Relaxed crystal structures

BaInSiH (P3m1), relaxed in r2SCAN+rVV10:
{"group": "P3m1", "cell": {"a": 4.487, "c": 5.283}, "sites": [["Ba", "1a", 0, 0, 0], ["In", "1b", "1/3", "2/3", 0.4676], ["Si", "1c", "2/3", "1/3", 0.5653], ["H", "1b", "1/3", "2/3", 0.0966]]}

CsBaInTe3 (Cmcm), relaxed in r2SCAN+rVV10:
{"group": "Cmcm", "cell": {"a": 4.76, "b": 16.584, "c": 13.308}, "sites": [["Cs", "4c", 0, 0.738, 0.25], ["Ba", "4a", 0, 0, 0], ["In", "4c", 0, 0.4485, 0.25], ["Te", "8f", 0, 0.3597, 0.0753], ["Te", "4c", 0, 0.0554, 0.25]]}

RbBaInTe3 (Cmcm), relaxed in r2SCAN+rVV10:
{"group": "Cmcm", "cell": {"a": 4.733, "b": 15.77, "c": 13.346}, "sites": [["Rb", "4c", 0, 0.7414, 0.25], ["Ba", "4a", 0, 0, 0], ["In", "4c", 0, 0.4489, 0.25], ["Te", "8f", 0, 0.3528, 0.0778], ["Te", "4c", 0, 0.0616, 0.25]]}

BaIn2SiTe6 (I422), relaxed in r2SCAN+rVV10:
{"group": "I422", "cell": {"a": 8.446, "c": 20.767}, "sites": [["Ba", "4e", 0, 0, 0.1583], ["In", "8f", 0, 0.5, 0.1666], ["Si", "4c", 0, 0.5, 0], ["Te", "16k", 0.1766, 0.3371, 0.0745], ["Te", "8j", 0.1858, 0.6858, 0.25]]}

BaIn2SiSe6 (I422), relaxed in r2SCAN+rVV10:
{"group": "I422", "cell": {"a": 7.952, "c": 19.425}, "sites": [["Ba", "4e", 0, 0, 0.1581], ["In", "8f", 0, 0.5, 0.1654], ["Si", "4c", 0, 0.5, 0], ["Se", "16k", 0.1654, 0.3391, 0.072], ["Se", "8j", 0.1798, 0.6798, 0.25]]}

CsBaInTe3 (C2/m), relaxed in LDA:
{"group": "C2/m", "cell": {"a": 16.299, "b": 4.645, "c": 13.098, "beta": 95.23}, "sites": [["Cs", "4i", 0.7407, 0, 0.2193], ["Ba", "2a", 0, 0, 0], ["Ba", "2c", 0, 0, 0.5], ["In", "4i", 0.4539, 0, 0.2435], ["Te", "4i", 0.3598, 0, 0.0595], ["Te", "4i", 0.3607, 0, 0.4054], ["Te", "4i", 0.062, 0, 0.2566]]}

CsBaInTe3 (C2/m), relaxed in r2SCAN+rVV10:
{"group": "C2/m", "cell": {"a": 16.676, "b": 4.753, "c": 13.354, "beta": 93.89}, "sites": [["Cs", "4i", 0.7388, 0, 0.2259], ["Ba", "2a", 0, 0, 0], ["Ba", "2c", 0, 0, 0.5], ["In", "4i", 0.4509, 0, 0.2452], ["Te", "4i", 0.3611, 0, 0.0638], ["Te", "4i", 0.3612, 0, 0.4102], ["Te", "4i", 0.0575, 0, 0.2546]]}

CsBaInTe3 (P21/m), relaxed in LDA:
{"group": "P2_1/m", "cell": {"a": 7.083, "b": 4.731, "c": 14.824, "beta": 100.88}, "sites": [["Cs", "2e", 0.7762, 0.75, 0.4714], ["Ba", "2e", 0.9162, 0.75, 0.141], ["In", "2e", 0.4176, 0.25, 0.2623], ["Te", "2e", 0.2211, 0.25, 0.0865], ["Te", "2e", 0.277, 0.75, 0.3419], ["Te", "2e", 0.8103, 0.25, 0.2913]]}

CsBaInSe3 (Cmcm), relaxed in r2SCAN+rVV10:
{"group": "Cmcm", "cell": {"a": 4.503, "b": 15.768, "c": 12.68}, "sites": [["Cs", "4c", 0, 0.7365, 0.25], ["Ba", "4a", 0, 0, 0], ["In", "4c", 0, 0.4507, 0.25], ["Se", "8f", 0, 0.3658, 0.0802], ["Se", "4c", 0, 0.0523, 0.25]]}

BaIn2GeTe6 (I422), relaxed in r2SCAN+rVV10:
{"group": "I422", "cell": {"a": 8.448, "c": 20.852}, "sites": [["Ba", "4e", 0, 0, 0.1592], ["In", "8f", 0, 0.5, 0.1667], ["Ge", "4c", 0, 0.5, 0], ["Te", "16k", 0.1814, 0.3346, 0.077], ["Te", "8j", 0.1858, 0.6858, 0.25]]}

BaIn2GeTe6 (C2/m), relaxed in r2SCAN+rVV10:
{"group": "C2/m", "cell": {"a": 21.025, "b": 12.002, "c": 7.031, "beta": 122}, "sites": [["Ba", "4h", 0, 0.2519, 0.5], ["In", "4i", 0.0905, 0, 0.0398], ["In", "4i", 0.4103, 0, -0.0266], ["Ge", "4i", 0.2537, 0, 0.0173], ["Te", "4g", 0, 0.1828, 0], ["Te", "4i", 0.2404, 0, 0.3623], ["Te", "4i", 0.1127, 0, 0.6697], ["Te", "8j", 0.3216, 0.173, -0.0241], ["Te", "4i", 0.5567, 0, 0.3621]]}

BaIn2Te4 (P4/nbm), relaxed in r2SCAN+rVV10:
{"group": "P4/nbm", "origin": 1, "cell": {"a": 8.568, "c": 7.141}, "sites": [["Ba", "2a", 0, 0, 0], ["In", "2c", 0, 0.5, 0], ["In", "2d", 0, 0.5, 0.5], ["Te", "8m", 0.1797, 0.6797, 0.25]]}
